Relaxed crystal structures

Co2Pt3O8 (P4332), relaxed in r2SCAN+U:
{"group": "P4_332", "cell": {"a": 8.497}, "sites": [["Co", "8c", 0.0035, 0.0035, 0.0035], ["Pt", "12d", 0.125, 0.3699, 0.8801], ["O", "8c", 0.3881, 0.3881, 0.3881], ["O", "24e", 0.1361, 0.8615, 0.1221]]}

Co2Pt3O8 (C2/m), relaxed in r2SCAN+U:
{"group": "C2/m", "cell": {"a": 9.458, "b": 6.07, "c": 5.295, "beta": 99.33}, "sites": [["Co", "4i", 0.6991, 0, 0.5689], ["Pt", "2c", 0, 0, 0.5], ["Pt", "4g", 0, 0.2513, 0], ["O", "8j", 0.123, 0.2279, 0.353], ["O", "4i", 0.1054, 0, 0.86], ["O", "4i", 0.6035, 0, 0.8659]]}

CoRh2O4 (P21/m), relaxed in r2SCAN+U:
{"group": "P2_1/m", "cell": {"a": 3.028, "b": 9.811, "c": 5.039, "beta": 104.03}, "sites": [["Co", "2e", 0.011, 0.25, 0.7989], ["Rh", "4f", 0.3582, 0.5709, 0.7307], ["O", "2a", 0, 0, 0], ["O", "2e", 0.5934, 0.25, 0.061], ["O", "4f", 0.2425, 0.112, 0.5318]]}
